Relaxed structures from a DFT study of these cases:
- MoCl5 adsorbed on a full inhibitor layer of acetic acid (bound by AcOH → C2H3O2* + ½ H2; 7.6 per nm²) on bare Ru(0001)
- the reaction MoCl5 → MoCl4* + Cl* at a full inhibitor layer of acetic acid (bound by AcOH → C2H3O2* + ½ H2; 7.6 per nm²) on bare Ru(0001)
- the reaction [C2H3O2]* + MoCl5 → Cl* + [C2H3O2]MoCl4* at a full inhibitor layer of acetic acid (bound by AcOH → C2H3O2* + ½ H2; 7.6 per nm²) on bare Ru(0001)
- MoCl5 adsorbed on a full inhibitor layer of acetic acid (bound by AcOH → C2H3O2* + ½ H2; 7.6 per nm²), less one molecule per cell, on bare Ru(0001)
- the reaction MoCl5 → MoCl4* + Cl* at a full inhibitor layer of acetic acid (bound by AcOH → C2H3O2* + ½ H2; 7.6 per nm²), less one molecule per cell, on bare Ru(0001)
- the reaction [C2H3O2]* + MoCl5 → Cl* + [C2H3O2]MoCl4* at a full inhibitor layer of acetic acid (bound by AcOH → C2H3O2* + ½ H2; 7.6 per nm²), less one molecule per cell, on bare Ru(0001)

They can include metastable forms and reference structures, such as a clean host or a free molecule. Learned potentials proposed many of the starting structures, and made any amorphous part.

A slab (C22Cl5H33MoO22Ru100, net moment 2 μB), relaxed in r2SCAN+rVV10 with the first 50 atoms held:
183
Lattice="13.485 0 0 -6.7425 11.6784 0 0 0 30" pbc="T T F"
Ru 0 1.557 6
Ru 2.697 1.557 6
Ru 5.394 1.557 6
Ru 8.091 1.557 6
Ru 10.788 1.557 6
Ru -1.349 3.893 6
Ru 1.348 3.893 6
Ru 4.045 3.893 6
Ru 6.742 3.893 6
Ru 9.439 3.893 6
Ru -2.697 6.229 6
Ru 0 6.229 6
Ru 2.697 6.229 6
Ru 5.394 6.229 6
Ru 8.091 6.229 6
Ru -4.046 8.564 6
Ru -1.349 8.564 6
Ru 1.348 8.564 6
Ru 4.045 8.564 6
Ru 6.742 8.564 6
Ru -5.394 10.9 6
Ru -2.697 10.9 6
Ru 0 10.9 6
Ru 2.697 10.9 6
Ru 5.394 10.9 6
Ru 1.348 0.779 8.126
Ru 4.045 0.779 8.126
Ru 6.742 0.779 8.126
Ru 9.439 0.779 8.126
Ru 12.136 0.779 8.126
Ru 0 3.114 8.126
Ru 2.697 3.114 8.126
Ru 5.394 3.114 8.126
Ru 8.091 3.114 8.126
Ru 10.788 3.114 8.126
Ru -1.349 5.45 8.126
Ru 1.348 5.45 8.126
Ru 4.045 5.45 8.126
Ru 6.742 5.45 8.126
Ru 9.439 5.45 8.126
Ru -2.697 7.786 8.126
Ru 0 7.786 8.126
Ru 2.697 7.786 8.126
Ru 5.394 7.786 8.126
Ru 8.091 7.786 8.126
Ru -4.046 10.121 8.126
Ru -1.349 10.121 8.126
Ru 1.348 10.121 8.126
Ru 4.045 10.121 8.126
Ru 6.742 10.121 8.126
Ru 0.002 1.566 10.244
Ru 6.744 3.89 10.25
Ru 5.383 6.225 10.244
Ru 4.042 8.563 10.244
Ru 6.748 8.562 10.224
Ru -5.395 10.905 10.243
Ru 5.393 10.911 10.242
Ru 2.703 1.559 10.255
Ru 5.399 1.557 10.26
Ru 8.09 1.552 10.254
Ru 10.788 1.562 10.261
Ru -1.35 3.893 10.258
Ru 1.349 3.899 10.26
Ru 4.048 3.893 10.26
Ru 9.441 3.89 10.264
Ru -2.704 6.225 10.253
Ru 0.001 6.227 10.257
Ru 2.697 6.214 10.273
Ru 8.095 6.22 10.265
Ru -4.041 8.555 10.25
Ru -1.351 8.563 10.258
Ru 1.353 8.562 10.252
Ru -2.695 10.897 10.255
Ru -0.006 10.894 10.259
Ru 2.694 10.904 10.256
Ru 5.428 7.805 12.246
Ru 1.35 0.749 12.279
Ru 6.773 0.742 12.301
Ru 4.065 0.787 12.297
Ru 9.484 0.792 12.314
Ru 12.136 0.78 12.283
Ru 0.029 3.113 12.296
Ru 2.672 3.127 12.299
Ru 5.388 3.083 12.298
Ru 8.087 3.115 12.283
Ru 10.811 3.142 12.313
Ru -1.375 5.445 12.287
Ru 9.386 5.446 12.321
Ru 1.337 5.479 12.317
Ru 4.089 5.452 12.31
Ru 6.693 5.468 12.283
Ru -2.707 7.79 12.298
Ru 0.022 7.774 12.286
Ru 2.738 7.797 12.29
Ru 8.068 7.798 12.274
Ru -4.075 10.141 12.287
Ru -1.378 10.086 12.31
Ru 1.335 10.129 12.295
Ru 4.044 10.103 12.279
Ru 6.732 10.089 12.254
O 5.479 5.598 14.232
Cl 6.767 8.555 14.221
O 1.336 0.528 14.323
O 12.015 0.733 14.318
O 5.296 2.866 14.35
O 8.074 3.258 14.307
O -1.49 5.341 14.334
O 0.134 7.653 14.331
O -2.69 7.949 14.341
O 4.034 9.903 14.344
O 6.933 0.543 14.351
O 9.772 0.824 14.384
O 4.189 0.915 14.352
O 0.226 3.079 14.354
O 2.462 3.118 14.361
O 10.97 3.353 14.401
O 8.996 5.306 14.394
O 1.255 5.715 14.396
O 3.006 7.917 14.355
O -1.538 9.877 14.365
O -4.258 10.291 14.353
O 1.262 10.256 14.355
C 10.91 0.766 14.932
C 4.794 1.862 14.932
C 1.339 3.056 14.941
C 8.512 4.263 14.932
C 0.709 6.716 14.945
C -2.159 8.932 14.933
C 3.551 8.902 14.939
C -4.847 11.248 14.929
C 0.729 11.241 14.937
C -1.973 4.353 14.95
C 5.267 5.69 15.47
H 3.209 6.01 15.475
H 3.68 4.35 15.654
C 3.921 5.361 15.982
O 6.19 6.122 16.263
C 11.005 0.727 16.426
C 4.931 1.81 16.417
C 1.337 2.986 16.437
C 8.443 4.151 16.418
C -1.888 4.422 16.445
C 0.723 6.83 16.44
C 3.699 8.852 16.423
C -2.259 8.963 16.427
C 0.705 11.241 16.433
C -4.918 11.256 16.419
H 5.965 2.015 16.683
H 9.027 3.28 16.72
H 7.416 3.953 16.721
H -0.839 4.463 16.727
H 0.941 7.862 16.714
H 4.765 8.856 16.67
H 4.719 11.46 16.721
H -5.915 11.564 16.733
H 2.54 0.308 16.8
H 7.74 0.542 16.81
H 4.626 0.842 16.806
H 11.676 1.521 16.753
H 0.452 2.461 16.789
H 2.233 2.494 16.801
H 1.331 4.002 16.837
H -2.364 5.343 16.784
H -0.271 6.59 16.817
H 3.231 7.971 16.846
H -3.082 8.337 16.767
H -2.402 9.988 16.765
H -4.694 10.277 16.826
H 1.353 10.467 16.833
H -0.317 11.048 16.76
H 10.033 0.837 16.898
H 4.343 2.6 16.883
H 11.129 3.57 16.924
H 8.819 5.041 16.91
H 1.449 6.163 16.897
H -1.324 8.597 16.852
H 3.273 9.748 16.872
H 3.851 5.446 17.064
Cl 7.063 8.626 17.72
Mo 6.348 6.427 18.232
Cl 5.651 4.192 18.683
Cl 8.235 6.08 19.429
Cl 4.603 7.21 19.423

A slab (C22H33O22Ru100), relaxed in r2SCAN+rVV10 with the first 50 atoms held:
177
Lattice="13.485 0 0 -6.7425 11.6784 0 0 0 25" pbc="T T F"
Ru 0 1.557 6
Ru 2.697 1.557 6
Ru 5.394 1.557 6
Ru 8.091 1.557 6
Ru 10.788 1.557 6
Ru -1.349 3.893 6
Ru 1.348 3.893 6
Ru 4.045 3.893 6
Ru 6.742 3.893 6
Ru 9.439 3.893 6
Ru -2.697 6.229 6
Ru 0 6.229 6
Ru 2.697 6.229 6
Ru 5.394 6.229 6
Ru 8.091 6.229 6
Ru -4.046 8.564 6
Ru -1.349 8.564 6
Ru 1.348 8.564 6
Ru 4.045 8.564 6
Ru 6.742 8.564 6
Ru -5.394 10.9 6
Ru -2.697 10.9 6
Ru 0 10.9 6
Ru 2.697 10.9 6
Ru 5.394 10.9 6
Ru 1.348 0.779 8.126
Ru 4.045 0.779 8.126
Ru 6.742 0.779 8.126
Ru 9.439 0.779 8.126
Ru 12.136 0.779 8.126
Ru 0 3.114 8.126
Ru 2.697 3.114 8.126
Ru 5.394 3.114 8.126
Ru 8.091 3.114 8.126
Ru 10.788 3.114 8.126
Ru -1.349 5.45 8.126
Ru 1.348 5.45 8.126
Ru 4.045 5.45 8.126
Ru 6.742 5.45 8.126
Ru 9.439 5.45 8.126
Ru -2.697 7.786 8.126
Ru 0 7.786 8.126
Ru 2.697 7.786 8.126
Ru 5.394 7.786 8.126
Ru 8.091 7.786 8.126
Ru -4.046 10.121 8.126
Ru -1.349 10.121 8.126
Ru 1.348 10.121 8.126
Ru 4.045 10.121 8.126
Ru 6.742 10.121 8.126
Ru 0.003 1.565 10.249
Ru 5.386 6.226 10.22
Ru 8.091 6.228 10.248
Ru -4.041 8.559 10.245
Ru 6.743 8.57 10.246
Ru -5.395 10.9 10.246
Ru 5.395 10.906 10.245
Ru 2.701 1.557 10.262
Ru 5.397 1.552 10.261
Ru 8.089 1.553 10.262
Ru 10.788 1.561 10.261
Ru -1.349 3.891 10.26
Ru 1.348 3.897 10.262
Ru 4.044 3.889 10.257
Ru 6.75 3.884 10.254
Ru 9.441 3.886 10.264
Ru -2.702 6.227 10.251
Ru 0 6.231 10.259
Ru 2.691 6.222 10.26
Ru -1.35 8.565 10.26
Ru 1.35 8.566 10.255
Ru 4.053 8.568 10.254
Ru -2.7 10.897 10.262
Ru -0.005 10.898 10.264
Ru 2.698 10.899 10.263
Ru 6.7 5.477 12.25
Ru 1.347 0.742 12.289
Ru 4.06 0.787 12.31
Ru 6.769 0.75 12.309
Ru 9.482 0.786 12.313
Ru 12.135 0.779 12.287
Ru 0.029 3.112 12.301
Ru 2.674 3.134 12.303
Ru 5.387 3.088 12.301
Ru 8.09 3.124 12.304
Ru 10.807 3.143 12.309
Ru -1.372 5.444 12.288
Ru 1.344 5.483 12.313
Ru 4.072 5.462 12.275
Ru 9.382 5.455 12.3
Ru -2.707 7.788 12.293
Ru 0.02 7.774 12.295
Ru 2.731 7.809 12.296
Ru 5.424 7.751 12.269
Ru 8.085 7.795 12.265
Ru -4.1 10.119 12.289
Ru -1.384 10.093 12.311
Ru 1.336 10.134 12.301
Ru 4.071 10.092 12.295
Ru 6.725 10.098 12.252
O 5.339 6.256 13.903
O 11.999 0.755 14.338
O 0.139 7.636 14.35
O -2.7 7.935 14.346
O 1.31 0.484 14.359
O 6.913 0.552 14.367
O 9.754 0.82 14.387
O 4.168 0.939 14.386
O 5.279 2.895 14.362
O 0.231 3.083 14.368
O 2.471 3.157 14.373
O 8.051 3.358 14.363
O 10.922 3.368 14.39
O -1.494 5.336 14.351
O 8.958 5.416 14.372
O 1.303 5.718 14.398
O 2.986 7.95 14.392
O -1.583 9.886 14.379
O 4.152 9.861 14.368
O -4.471 10.14 14.359
O 1.255 10.267 14.373
C 10.889 0.805 14.937
C 4.751 1.905 14.948
C 1.349 3.07 14.946
C -2.04 4.372 14.948
C 8.388 4.43 14.932
C 0.74 6.706 14.949
C -2.183 8.924 14.936
C -5.044 11.111 14.934
C 0.693 11.24 14.947
C 3.585 8.903 14.964
C 5.409 6.414 15.241
H 3.433 5.769 15.617
H 4.627 4.503 15.659
O 6.18 7.197 15.746
C 4.441 5.533 15.964
C 10.96 0.838 16.435
C 4.84 1.905 16.447
C 1.363 2.951 16.442
C -2.075 4.458 16.446
C 8.058 4.537 16.395
C 0.762 6.797 16.448
C -2.284 8.953 16.433
C -5.31 10.986 16.407
C 0.611 11.222 16.444
H 6.973 4.488 16.503
C 3.672 8.905 16.464
H 11.733 1.544 16.736
H 5.884 2.039 16.732
H 2.095 2.201 16.735
H -2.481 5.429 16.731
H 0.929 7.832 16.741
H -5.395 9.937 16.683
H -0.44 11.196 16.727
H -6.219 11.531 16.657
H 7.79 0.459 16.846
H 0.382 2.67 16.814
H 4.274 2.746 16.849
H -1.056 4.391 16.827
H 8.42 5.469 16.818
H -0.215 6.491 16.827
H -3.028 8.235 16.774
H 4.709 9.06 16.758
H 3.075 9.732 16.846
H -2.55 9.957 16.76
H 4.509 11.529 16.794
H 4.455 0.975 16.86
H 10.002 1.118 16.869
H 8.474 3.677 16.921
H 10.811 3.66 16.875
H 1.666 3.907 16.875
H 1.53 6.156 16.875
H 3.31 7.97 16.882
H -1.31 8.705 16.858
H 1.114 10.351 16.854
H 4.533 5.66 17.041
H -4.479 11.43 16.961

A slab (C22Cl5H33MoO22Ru100, net moment 2 μB), relaxed in r2SCAN+rVV10 with the first 50 atoms held:
183
Lattice="13.485 0 0 -6.7425 11.6784 0 0 0 30" pbc="T T F"
Ru 0 1.557 6
Ru 2.697 1.557 6
Ru 5.394 1.557 6
Ru 8.091 1.557 6
Ru 10.788 1.557 6
Ru -1.349 3.893 6
Ru 1.348 3.893 6
Ru 4.045 3.893 6
Ru 6.742 3.893 6
Ru 9.439 3.893 6
Ru -2.697 6.229 6
Ru 0 6.229 6
Ru 2.697 6.229 6
Ru 5.394 6.229 6
Ru 8.091 6.229 6
Ru -4.046 8.564 6
Ru -1.349 8.564 6
Ru 1.348 8.564 6
Ru 4.045 8.564 6
Ru 6.742 8.564 6
Ru -5.394 10.9 6
Ru -2.697 10.9 6
Ru 0 10.9 6
Ru 2.697 10.9 6
Ru 5.394 10.9 6
Ru 1.348 0.779 8.126
Ru 4.045 0.779 8.126
Ru 6.742 0.779 8.126
Ru 9.439 0.779 8.126
Ru 12.136 0.779 8.126
Ru 0 3.114 8.126
Ru 2.697 3.114 8.126
Ru 5.394 3.114 8.126
Ru 8.091 3.114 8.126
Ru 10.788 3.114 8.126
Ru -1.349 5.45 8.126
Ru 1.348 5.45 8.126
Ru 4.045 5.45 8.126
Ru 6.742 5.45 8.126
Ru 9.439 5.45 8.126
Ru -2.697 7.786 8.126
Ru 0 7.786 8.126
Ru 2.697 7.786 8.126
Ru 5.394 7.786 8.126
Ru 8.091 7.786 8.126
Ru -4.046 10.121 8.126
Ru -1.349 10.121 8.126
Ru 1.348 10.121 8.126
Ru 4.045 10.121 8.126
Ru 6.742 10.121 8.126
Ru 0.001 1.565 10.245
Ru 8.094 1.55 10.245
Ru 9.439 3.888 10.237
Ru -2.692 6.233 10.245
Ru 6.735 8.557 10.241
Ru -5.397 10.907 10.24
Ru -2.696 10.901 10.248
Ru 5.385 10.909 10.242
Ru 2.695 1.562 10.258
Ru 5.394 1.565 10.257
Ru 10.787 1.56 10.252
Ru -1.347 3.894 10.251
Ru 1.348 3.898 10.26
Ru 4.044 3.897 10.275
Ru 6.738 3.889 10.255
Ru 0.002 6.233 10.257
Ru 2.699 6.221 10.261
Ru 5.395 6.218 10.262
Ru 8.085 6.231 10.257
Ru -4.042 8.555 10.252
Ru -1.354 8.565 10.258
Ru 1.349 8.568 10.256
Ru 4.057 8.554 10.266
Ru -0.005 10.899 10.253
Ru 2.697 10.894 10.262
Ru 9.437 5.48 12.245
Ru 6.727 10.106 12.244
Ru 1.34 0.742 12.288
Ru 4.058 0.798 12.29
Ru 6.762 0.761 12.281
Ru 9.487 0.783 12.306
Ru 12.132 0.778 12.28
Ru 0.01 3.113 12.29
Ru 2.656 3.13 12.312
Ru 5.373 3.098 12.318
Ru 8.1 3.104 12.268
Ru 10.788 3.153 12.287
Ru -1.374 5.447 12.288
Ru 6.794 5.402 12.321
Ru 1.34 5.48 12.303
Ru 4.072 5.476 12.322
Ru 5.432 7.74 12.335
Ru -2.706 7.795 12.312
Ru 0.014 7.776 12.299
Ru 2.704 7.816 12.286
Ru 8.089 7.794 12.29
Ru -4.067 10.143 12.277
Ru -1.374 10.101 12.296
Ru 1.32 10.148 12.304
Ru 4.046 10.093 12.305
O 4.744 6.336 14.195
Cl 6.839 8.734 14.189
O 6.878 0.632 14.325
O 11.999 0.768 14.317
O 4.145 0.937 14.34
O 0.144 3.087 14.345
O 8.084 3.133 14.301
O 2.762 8.02 14.34
O -1.5 9.913 14.34
O -4.199 10.294 14.337
O 1.323 0.487 14.35
O 9.758 0.837 14.37
O 5.232 2.899 14.396
O 2.385 3.111 14.383
O 10.791 3.408 14.357
O 7.12 5.149 14.399
O -1.608 5.361 14.356
O 1.227 5.667 14.361
O 0.093 7.597 14.36
O -2.654 7.987 14.372
O 3.981 9.893 14.39
O 1.213 10.354 14.374
C 10.893 0.842 14.923
C 4.7 1.894 14.948
C 1.252 3.072 14.945
C 7.582 4.1 14.934
C -2.203 4.413 14.939
C 0.629 6.618 14.944
C -2.079 8.96 14.938
C 3.294 8.991 14.947
C -4.848 11.199 14.929
C 0.706 11.366 14.933
H 3.071 5.023 15.484
C 4.783 6.266 15.464
C 3.902 5.27 16.136
O 5.518 7.036 16.143
H 4.481 4.363 16.308
C 10.985 0.947 16.414
C 4.692 1.808 16.445
C 1.215 2.974 16.44
C 7.57 3.969 16.425
C -2.367 4.518 16.427
C 0.521 6.561 16.437
C -2.041 9.004 16.434
C 3.066 9.04 16.423
C -4.976 11.095 16.417
C 0.762 11.465 16.427
Cl 8.492 7.159 16.475
H 1.993 9.117 16.578
H 4.794 0.767 16.747
H 7.198 0.777 16.747
H 11.755 1.677 16.662
H 1.365 1.929 16.712
H 7.717 2.927 16.698
H -2.821 5.481 16.668
H -0.534 6.558 16.705
H -4.838 10.066 16.738
H -5.955 11.454 16.729
H 3.733 2.177 16.811
H 0.245 3.283 16.819
H 10.505 3.708 16.808
H 6.639 4.352 16.836
H 1.008 5.674 16.832
H -1.009 8.85 16.751
H -2.352 9.992 16.774
H 1.771 11.262 16.775
H 4.569 11.665 16.817
H 2.535 0.033 16.889
H 10.033 1.235 16.854
H 5.482 2.407 16.887
H 2.007 3.568 16.893
H -1.39 4.492 16.908
H 8.377 4.563 16.852
H 0.973 7.446 16.88
H 3.422 8.125 16.893
H -2.677 8.244 16.879
H 3.568 9.885 16.877
H 0.095 10.724 16.868
H 3.573 5.648 17.103
Mo 6.738 7.369 17.892
Cl 5.893 9.451 18.091
Cl 5.661 5.682 18.976
Cl 8.188 7.695 19.674

A slab (C22Cl5H33MoO22Ru100, net moment 2 μB), relaxed in r2SCAN+rVV10 with the first 50 atoms held:
183
Lattice="13.485 0 0 -6.7425 11.6784 0 0 0 30" pbc="T T F"
Ru 0 1.557 6
Ru 2.697 1.557 6
Ru 5.394 1.557 6
Ru 8.091 1.557 6
Ru 10.788 1.557 6
Ru -1.349 3.893 6
Ru 1.348 3.893 6
Ru 4.045 3.893 6
Ru 6.742 3.893 6
Ru 9.439 3.893 6
Ru -2.697 6.229 6
Ru 0 6.229 6
Ru 2.697 6.229 6
Ru 5.394 6.229 6
Ru 8.091 6.229 6
Ru -4.046 8.564 6
Ru -1.349 8.564 6
Ru 1.348 8.564 6
Ru 4.045 8.564 6
Ru 6.742 8.564 6
Ru -5.394 10.9 6
Ru -2.697 10.9 6
Ru 0 10.9 6
Ru 2.697 10.9 6
Ru 5.394 10.9 6
Ru 1.348 0.779 8.126
Ru 4.045 0.779 8.126
Ru 6.742 0.779 8.126
Ru 9.439 0.779 8.126
Ru 12.136 0.779 8.126
Ru 0 3.114 8.126
Ru 2.697 3.114 8.126
Ru 5.394 3.114 8.126
Ru 8.091 3.114 8.126
Ru 10.788 3.114 8.126
Ru -1.349 5.45 8.126
Ru 1.348 5.45 8.126
Ru 4.045 5.45 8.126
Ru 6.742 5.45 8.126
Ru 9.439 5.45 8.126
Ru -2.697 7.786 8.126
Ru 0 7.786 8.126
Ru 2.697 7.786 8.126
Ru 5.394 7.786 8.126
Ru 8.091 7.786 8.126
Ru -4.046 10.121 8.126
Ru -1.349 10.121 8.126
Ru 1.348 10.121 8.126
Ru 4.045 10.121 8.126
Ru 6.742 10.121 8.126
Ru 0.005 1.564 10.247
Ru -2.703 6.227 10.249
Ru 4.043 8.564 10.244
Ru 6.746 8.56 10.224
Ru -5.394 10.904 10.246
Ru 5.395 10.911 10.243
Ru 2.703 1.554 10.258
Ru 5.397 1.557 10.263
Ru 8.09 1.555 10.256
Ru 10.79 1.561 10.26
Ru -1.347 3.893 10.257
Ru 1.35 3.899 10.255
Ru 4.052 3.888 10.256
Ru 6.745 3.89 10.256
Ru 9.44 3.89 10.267
Ru 0 6.229 10.255
Ru 2.691 6.225 10.258
Ru 5.385 6.223 10.254
Ru 8.09 6.22 10.262
Ru -4.04 8.555 10.251
Ru -1.351 8.565 10.259
Ru 1.35 8.566 10.251
Ru -2.695 10.898 10.259
Ru -0.006 10.899 10.261
Ru 2.694 10.905 10.255
Ru 1.351 0.742 12.287
Ru 4.067 0.787 12.311
Ru 6.771 0.751 12.302
Ru 9.484 0.794 12.309
Ru 12.139 0.779 12.287
Ru 0.039 3.112 12.296
Ru 2.674 3.117 12.289
Ru 5.396 3.082 12.301
Ru 8.102 3.121 12.3
Ru 10.825 3.139 12.31
Ru -1.369 5.444 12.284
Ru 4.033 5.448 12.293
Ru 9.406 5.444 12.313
Ru 1.337 5.483 12.307
Ru 6.692 5.452 12.307
Ru -2.701 7.79 12.297
Ru 0.021 7.773 12.291
Ru 2.722 7.821 12.284
Ru 5.429 7.805 12.25
Ru 8.068 7.796 12.273
Ru -4.071 10.136 12.286
Ru -1.375 10.088 12.314
Ru 1.331 10.138 12.295
Ru 4.048 10.11 12.278
Ru 6.732 10.085 12.253
H 3.968 6.293 14.116
Cl 6.747 8.557 14.23
O 1.32 0.487 14.34
O 12.006 0.743 14.327
O 5.341 2.862 14.342
O 2.49 3.105 14.348
O 8.178 3.29 14.33
O -1.437 5.322 14.326
O 0.146 7.628 14.337
O -2.675 7.94 14.335
O 6.929 0.565 14.35
O 9.763 0.841 14.367
O 4.196 0.933 14.381
O 0.258 3.063 14.353
O 11.036 3.328 14.39
O 9.189 5.299 14.371
O 6.524 5.531 14.41
O 1.304 5.712 14.378
O 2.905 8.03 14.354
O -1.532 9.872 14.366
O 4.06 9.938 14.352
O -4.262 10.258 14.35
O 1.257 10.279 14.355
H 4.054 4.514 14.599
C 10.897 0.805 14.928
C 4.794 1.89 14.947
C 1.372 3.028 14.94
C -1.903 4.326 14.942
C 8.618 4.313 14.93
C 4.213 5.547 14.916
C 0.759 6.707 14.942
C -2.149 8.923 14.933
C 3.548 8.948 14.938
C -4.91 11.173 14.933
C 0.72 11.262 14.938
C 5.634 5.724 15.256
H 3.519 5.767 15.719
C 10.943 0.811 16.424
C 4.881 1.925 16.437
C 1.396 2.901 16.428
C 8.46 4.31 16.417
C -1.797 4.38 16.434
O 6.004 6.13 16.429
C 0.831 6.821 16.433
C 3.773 8.817 16.413
C -2.251 8.95 16.425
C -5.12 11.053 16.409
C 0.692 11.266 16.434
H 4.82 9.028 16.639
H 5.93 2.002 16.721
H 2.159 2.184 16.719
H 7.449 3.983 16.657
H -0.753 4.523 16.702
H 1.063 7.853 16.696
H -5.214 10.006 16.694
H -6.006 11.61 16.704
H 7.853 0.524 16.804
H 10.084 1.338 16.834
H 11.873 1.261 16.762
H 0.427 2.587 16.804
H 4.384 2.821 16.817
H 9.141 3.575 16.847
H -2.359 5.243 16.796
H 8.649 5.291 16.846
H 3.501 7.824 16.764
H -3.072 8.32 16.763
H -1.314 8.584 16.849
H -2.397 9.974 16.766
H 1.241 10.42 16.837
H -0.345 11.208 16.762
H 4.179 11.458 16.779
H 4.441 1.036 16.885
H 11.316 3.474 16.901
H 1.677 3.859 16.872
H 1.573 6.152 16.865
H -0.149 6.59 16.853
H -4.257 11.47 16.934
H 3.169 9.543 16.959
Cl 3.813 4.961 18.219
Cl 7.642 7.815 18.246
Mo 5.781 6.345 18.359
Cl 6.866 4.815 19.597
Cl 4.585 7.831 19.58

A slab (C22H33O22Ru100), relaxed in r2SCAN+rVV10 with the first 50 atoms held:
177
Lattice="13.485 0 0 -6.7425 11.6784 0 0 0 25" pbc="T T F"
Ru 0 1.557 6
Ru 2.697 1.557 6
Ru 5.394 1.557 6
Ru 8.091 1.557 6
Ru 10.788 1.557 6
Ru -1.349 3.893 6
Ru 1.348 3.893 6
Ru 4.045 3.893 6
Ru 6.742 3.893 6
Ru 9.439 3.893 6
Ru -2.697 6.229 6
Ru 0 6.229 6
Ru 2.697 6.229 6
Ru 5.394 6.229 6
Ru 8.091 6.229 6
Ru -4.046 8.564 6
Ru -1.349 8.564 6
Ru 1.348 8.564 6
Ru 4.045 8.564 6
Ru 6.742 8.564 6
Ru -5.394 10.9 6
Ru -2.697 10.9 6
Ru 0 10.9 6
Ru 2.697 10.9 6
Ru 5.394 10.9 6
Ru 1.348 0.779 8.126
Ru 4.045 0.779 8.126
Ru 6.742 0.779 8.126
Ru 9.439 0.779 8.126
Ru 12.136 0.779 8.126
Ru 0 3.114 8.126
Ru 2.697 3.114 8.126
Ru 5.394 3.114 8.126
Ru 8.091 3.114 8.126
Ru 10.788 3.114 8.126
Ru -1.349 5.45 8.126
Ru 1.348 5.45 8.126
Ru 4.045 5.45 8.126
Ru 6.742 5.45 8.126
Ru 9.439 5.45 8.126
Ru -2.697 7.786 8.126
Ru 0 7.786 8.126
Ru 2.697 7.786 8.126
Ru 5.394 7.786 8.126
Ru 8.091 7.786 8.126
Ru -4.046 10.121 8.126
Ru -1.349 10.121 8.126
Ru 1.348 10.121 8.126
Ru 4.045 10.121 8.126
Ru 6.742 10.121 8.126
Ru 0.004 1.564 10.249
Ru 5.379 6.22 10.233
Ru 8.093 6.228 10.239
Ru 6.746 8.57 10.235
Ru -5.393 10.9 10.248
Ru 5.391 10.906 10.246
Ru 2.704 1.555 10.262
Ru 5.397 1.556 10.266
Ru 8.09 1.554 10.263
Ru 10.789 1.561 10.261
Ru -1.348 3.891 10.259
Ru 1.349 3.897 10.257
Ru 4.052 3.89 10.251
Ru 6.747 3.885 10.261
Ru 9.438 3.886 10.268
Ru -2.703 6.229 10.252
Ru 0 6.232 10.256
Ru 2.694 6.228 10.251
Ru -4.042 8.557 10.261
Ru -1.347 8.565 10.263
Ru 1.352 8.561 10.259
Ru 4.044 8.568 10.255
Ru -2.697 10.899 10.266
Ru -0.006 10.898 10.264
Ru 2.699 10.902 10.263
Ru 5.426 7.76 12.247
Ru 6.727 10.119 12.25
Ru 1.351 0.742 12.289
Ru 6.769 0.748 12.309
Ru 4.065 0.792 12.32
Ru 9.483 0.789 12.312
Ru 12.136 0.778 12.289
Ru 0.035 3.112 12.298
Ru 2.679 3.133 12.296
Ru 5.386 3.11 12.307
Ru 8.089 3.124 12.309
Ru 10.81 3.143 12.312
Ru -1.369 5.445 12.285
Ru 4.039 5.44 12.266
Ru 9.397 5.446 12.303
Ru 1.349 5.484 12.303
Ru 6.696 5.487 12.259
Ru -2.699 7.788 12.298
Ru 0.025 7.771 12.3
Ru 2.749 7.795 12.3
Ru 8.058 7.783 12.274
Ru -4.092 10.121 12.291
Ru -1.38 10.093 12.316
Ru 1.338 10.132 12.299
Ru 4.068 10.094 12.294
O 6.705 6.973 13.923
O 12 0.749 14.343
O -1.456 5.329 14.339
O -2.681 7.93 14.346
O 1.312 0.48 14.358
O 6.919 0.545 14.366
O 9.755 0.821 14.381
O 4.181 0.966 14.403
O 5.29 2.922 14.357
O 0.248 3.073 14.364
O 2.486 3.159 14.365
O 8.076 3.345 14.371
O 10.968 3.356 14.399
O 9.053 5.37 14.38
O 1.333 5.709 14.382
O 0.172 7.629 14.358
O 3.039 7.917 14.39
O 4.183 9.842 14.373
O -1.57 9.883 14.381
O -4.441 10.151 14.352
O 1.272 10.265 14.37
C 10.888 0.806 14.936
C 1.366 3.059 14.941
C -1.962 4.349 14.946
C 8.492 4.385 14.947
C 0.793 6.703 14.944
C -2.168 8.919 14.938
C -5.024 11.112 14.934
C 0.707 11.237 14.945
C 4.751 1.946 14.954
C 3.646 8.865 14.964
H 4.415 6.162 15.138
H 5.66 4.934 15.211
C 6.393 6.965 15.23
C 5.378 5.915 15.599
O 6.887 7.747 16.01
C 10.927 0.834 16.436
C 1.386 2.914 16.434
C -1.899 4.413 16.444
C 8.291 4.447 16.438
C 0.881 6.803 16.439
C -2.267 8.939 16.435
C -5.277 10.973 16.406
C 0.641 11.224 16.443
C 4.83 1.993 16.452
C 3.777 8.821 16.46
H -5.447 9.924 16.644
H 5.883 2.014 16.736
H 2.11 2.149 16.708
H 7.251 4.216 16.667
H -0.854 4.476 16.742
H 5.26 5.879 16.682
H 1.071 7.839 16.716
H 4.789 9.103 16.746
H -0.404 11.276 16.745
H -6.134 11.581 16.691
H 7.896 0.425 16.834
H 11.856 1.293 16.771
H 10.067 1.374 16.827
H 0.403 2.638 16.806
H 4.369 2.917 16.805
H -2.4 5.324 16.776
H 8.554 5.426 16.83
H 1.668 6.159 16.825
H 3.545 7.83 16.842
H -3.073 8.285 16.763
H -2.438 9.957 16.78
H 1.088 10.318 16.845
H 4.155 11.487 16.807
H 4.341 1.133 16.905
H 11.13 3.543 16.905
H 8.902 3.676 16.908
H 1.703 3.856 16.886
H -0.076 6.508 16.873
H -1.319 8.593 16.852
H 3.076 9.538 16.893
H -4.4 11.322 16.956
